Relaxed structures from a DFT study of perovskite SrHfO3 with 2 N for O and 1 O vacancy in 8 formula units; lowest arrangement found, stress-free

They can include metastable forms, forms that only their symmetry keeps from distorting, and reference structures, such as a clean host or a free molecule. Many lattices were held, and may come from another functional. Learned potentials proposed many of the starting structures, and made any amorphous part.

A crystal, started in the perovskite structure (8 Hf, 2 N, 21 O and 8 Sr atoms), loosely relaxed in PBEsol with the lattice free:
39
Lattice="8.1614 -0.0124 -0.0072 -0.0124 8.1802 -0.0138 -0.0072 -0.0137 8.1371" pbc="T T T"
O 1.849 1.717 0.002
O 2.356 6.38 -0.004
O 5.857 6.563 0.005
Sr 0.03 0.005 0.061
Sr 0.011 4.002 0.087
N 5.894 4.094 1.69
O 8.148 6.144 1.671
O 2.232 4.052 1.757
O 4.122 1.473 1.888
Hf 6.075 2.161 1.999
Hf 6.1 5.992 1.974
Hf 2.052 6.136 2.039
Hf 1.978 1.972 2.064
N 8.096 1.892 2.285
O 4.108 6.341 2.382
O 1.914 8.111 2.448
Sr 4.009 0.116 4.019
Sr 4.027 4.143 3.976
O 6.463 6.104 4.018
O 5.755 2.227 4.066
O 2.323 2.354 4.094
O 1.742 5.76 4.072
Sr 0.087 8.099 4.141
Sr 8.145 3.917 4.166
O 2.273 -0.011 5.81
O 5.775 0.007 5.838
O 8.141 1.82 5.814
O 4.072 5.784 5.882
Hf 6.084 2.03 6.101
Hf 2.031 2.053 6.113
Hf 2.014 6.116 6.092
Hf 6.118 6.175 6.084
O 6.405 4.103 6.313
O -0.007 6.474 6.337
O 4.056 2.307 6.423
O 1.723 4.08 6.416
Sr 4.05 0.105 7.985
Sr 3.993 4.226 8.013
O 6.292 1.624 8.128

A crystal, started in the perovskite structure (8 Hf, 2 N, 21 O and 8 Sr atoms), loosely relaxed in PBEsol with the lattice free:
39
Lattice="8.1706 0.0166 -0.0018 0.0165 8.1834 -0.0043 -0.0018 -0.0043 8.1275" pbc="T T T"
O 5.98 1.772 0.028
O 2.209 2.444 0.005
O 6.386 6.398 -0.003
O 6.44 4.037 1.734
O 4.057 5.989 1.69
N 1.784 0.077 1.815
Hf 6.143 6.101 2.043
Hf 1.976 6.216 2.012
Hf 5.99 2.048 2.087
Hf 2.173 2.081 2.056
O 1.605 4.075 2.194
O 6.112 8.177 2.288
N 4.099 2.23 2.422
O 8.115 6.215 2.477
Sr 0.007 0.021 4.009
O 6.672 2.187 4.036
Sr 4.028 0.031 4.081
O 1.67 1.928 4.076
Sr 3.894 4.197 4.121
Sr 8.158 4.208 4.067
O 5.759 5.824 4.065
O 2.417 6.296 4.063
O 4.113 2.317 5.844
O 8.164 6.418 5.784
O 5.847 8.179 5.841
O 1.806 4.125 5.855
Hf 6.178 2.033 6.075
Hf 2.039 2.066 6.099
Hf 6.121 6.134 6.073
Hf 2.051 6.154 6.093
O 2.338 0.021 6.3
O 6.38 4.084 6.337
O 0.023 1.774 6.431
O 4.083 5.9 6.452
Sr 0.068 8.055 8.037
Sr 4.203 4.035 8.108
Sr 0.095 4.084 8.075
O 1.637 5.977 8.099
Sr 4.166 8.058 8.111

A crystal, started in the perovskite structure (8 Hf, 2 N, 21 O and 8 Sr atoms), loosely relaxed in PBEsol with the lattice free:
39
Lattice="8.2518 0.0021 -0.0006 0.0021 8.1375 -0.0063 -0.0006 -0.0063 8.1074" pbc="T T T"
Sr 8.213 0.023 0.04
Sr 0.107 4.099 0.061
Sr 4.213 4.118 0.126
Sr 4.165 8.118 0.056
O 6.417 4.08 1.655
O 8.249 6.341 1.733
O 2.371 8.125 1.72
O 4.14 2.408 1.888
Hf 2.073 2.013 2.011
Hf 6.188 2.017 2.02
Hf 2.044 6.105 2.008
Hf 6.188 6.077 2.009
N 0.009 1.824 2.093
O 4.123 5.857 2.237
O 1.835 4.091 2.322
O 5.925 8.11 2.336
Sr 4.004 4.007 3.938
Sr 8.086 8.039 3.941
Sr 8.216 3.941 3.951
O 6.538 5.813 4.032
O 1.807 6.474 4.028
Sr 4.03 7.969 4.004
O 2.522 1.806 4.078
O 5.924 2.379 4.079
O 2.016 4.035 5.701
O 4.114 5.919 5.716
O 5.867 8.125 5.731
N 8.249 1.794 5.919
Hf 1.934 1.986 6.033
Hf 6.314 1.979 6.046
Hf 2.071 6.087 6.05
Hf 6.147 6.057 6.056
O 2.444 0.011 6.349
O 8.242 6.221 6.336
O 6.113 4.005 6.435
O 6.023 1.639 8.048
O 2.212 2.366 8.025
O 2.273 5.753 8.082
O 5.915 6.383 8.084

A crystal, started in the perovskite structure (8 Hf, 2 N, 21 O and 8 Sr atoms), loosely relaxed in PBEsol with the lattice free:
39
Lattice="8.2437 0.0086 -0.013 0.0085 8.1321 0.0092 -0.0129 0.0091 8.1187" pbc="T T T"
Sr 8.178 4.069 -0.008
Sr 4.068 4.154 0.019
O 2.272 6.411 0.027
Sr 0.176 8.124 0.156
Sr 4.171 8.129 0.17
O 6.429 8.117 1.642
O 2.436 4.079 1.823
O 8.239 5.813 1.777
Hf 6.176 2.044 1.986
N 0.007 2.267 1.985
Hf 6.181 6.121 2.005
O 4.129 1.613 2.082
Hf 2.075 2.055 2.061
Hf 2.046 6.095 2.063
O 5.91 4.089 2.311
O 4.12 6.346 2.282
O 1.795 8.108 2.343
Sr 8.087 4.1 3.906
Sr 4.119 0.026 4.026
Sr 8.217 0.054 4.01
Sr 4.059 4.181 3.956
O 6.462 6.411 4.037
O 6.046 1.741 4.063
O 2.357 2.334 4.146
O 1.744 5.762 4.081
O 6.144 4.059 5.733
O 2.293 0.019 5.782
O 4.075 5.919 5.786
Hf 1.904 2.02 6.122
Hf 6.274 2.018 6.076
Hf 2.041 6.116 6.094
Hf 6.114 6.144 6.069
N 8.21 1.824 6.173
O 5.673 0.05 6.277
O 8.198 6.288 6.35
O 2.056 4.049 6.491
O 5.802 2.378 8.039
O 2.329 1.736 8.101
O 5.907 5.817 8.093

A crystal, started in the perovskite structure (8 Hf, 2 N, 21 O and 8 Sr atoms), relaxed in PBEsol with the lattice free:
39
Lattice="8.1972 -0.0145 0.004 -0.0145 8.1607 -0.0206 0.0041 -0.0205 8.1276" pbc="T T T"
Sr 8.17 4.034 0.028
O 6.413 5.958 0.012
O 2.115 4.055 1.617
O 4.125 6.406 1.765
O 4.138 1.567 1.861
N 8.12 1.771 1.97
Hf 1.969 1.97 1.993
Hf 2.05 6.128 2.006
Hf 6.109 2.176 2.055
Hf 6.122 5.973 2.073
O 8.179 6.124 2.236
N 5.98 4.093 2.466
O 1.989 8.107 2.463
Sr 4.029 0.029 3.945
Sr 8.181 0.027 4.016
O 6.002 1.576 4.049
O 2.134 2.422 4.024
O 2.241 5.695 4.033
O 5.965 6.638 4.027
Sr 0.09 4.1 4.064
Sr 4.098 4.055 4.218
O 6.373 4.098 5.736
O 2.314 -0.014 5.766
O 0 6.368 5.826
O 8.185 1.775 6.004
Hf 2.04 2.036 6.05
Hf 6.125 2.024 6.073
O 4.083 2.346 6.122
Hf 2.03 6.105 6.054
Hf 6.15 6.154 6.069
O 4.099 5.83 6.268
O 1.761 4.071 6.405
O 5.941 0.011 6.523
Sr 0.02 0.037 8.009
Sr 3.912 8.124 8.012
O 2.042 1.631 8.064
O 6.131 2.411 8.1
Sr 4.074 4.019 8.092
O 1.854 6.477 8.092

A crystal, started in the perovskite structure (8 Hf, 2 N, 21 O and 8 Sr atoms), relaxed in r2SCAN+rVV10 with the lattice free:
39
Lattice="8.209 -0.0174 -0.0008 -0.0174 8.1657 -0.0195 -0.0007 -0.0194 8.1369" pbc="T T T"
Sr 8.177 4.033 0.012
O 6.408 5.983 0.006
O 2.12 4.059 1.642
O 4.13 6.405 1.776
O 4.14 1.589 1.887
N 8.131 1.771 1.961
Hf 1.968 1.97 1.997
Hf 2.052 6.135 2.008
Hf 6.121 2.175 2.052
Hf 6.131 5.978 2.068
O 8.188 6.14 2.219
N 5.996 4.096 2.442
O 1.995 8.114 2.453
Sr 4.034 0.03 3.97
Sr 8.203 0.023 4.028
O 6.025 1.584 4.049
O 2.115 2.409 4.033
O 2.231 5.714 4.039
O 5.979 6.631 4.025
Sr 0.082 4.1 4.07
Sr 4.089 4.051 4.195
O 2.283 -0.014 5.779
O 6.361 4.097 5.753
O -0.007 6.348 5.846
O 8.191 1.798 6.026
Hf 2.037 2.037 6.061
Hf 6.128 2.022 6.072
O 4.082 2.319 6.106
Hf 2.028 6.108 6.063
Hf 6.149 6.155 6.068
O 4.098 5.851 6.262
O 1.781 4.073 6.41
O 5.951 0.007 6.497
Sr 0.014 0.025 8.024
Sr 3.947 -0.028 8.044
O 2.057 1.65 8.077
O 6.113 2.377 8.105
Sr 4.066 4.018 8.099
O 1.86 6.466 8.103

A crystal, started in the perovskite structure (8 Hf, 2 N, 21 O and 8 Sr atoms), relaxed in LDA with the lattice free:
39
Lattice="8.1317 -0.0168 0.0027 -0.0168 8.0855 -0.0231 0.0028 -0.023 8.0577" pbc="T T T"
Sr 8.105 3.998 0.031
O 6.382 5.896 0.008
O 2.092 4.016 1.586
O 4.09 6.353 1.731
O 4.097 1.543 1.832
N 8.051 1.74 1.948
Hf 1.953 1.95 1.974
Hf 6.055 2.15 2.034
Hf 2.034 6.071 1.986
Hf 6.073 5.923 2.052
O 8.114 6.061 2.232
N 5.93 4.055 2.453
O 1.967 8.032 2.462
Sr 3.994 0.025 3.905
Sr 8.109 0.022 3.979
O 5.943 1.547 4.011
O 2.122 2.417 3.986
Sr 0.096 4.069 4.028
O 2.235 5.627 3.996
O 5.907 6.585 3.992
Sr 4.072 4.014 4.19
O 2.308 -0.017 5.708
O 6.33 4.055 5.67
O -0.001 6.313 5.757
O 8.117 1.739 5.943
Hf 2.02 2.015 5.995
Hf 6.076 2.002 6.018
Hf 2.012 6.046 5.999
Hf 6.099 6.092 6.014
O 4.048 2.332 6.076
O 4.066 5.76 6.225
O 1.733 4.03 6.358
O 5.891 0.007 6.483
Sr 0.009 0.033 7.934
Sr 3.871 8.044 7.93
O 2.017 1.598 7.992
O 6.082 2.406 8.029
Sr 4.039 3.977 8.026
O 1.823 6.427 8.02
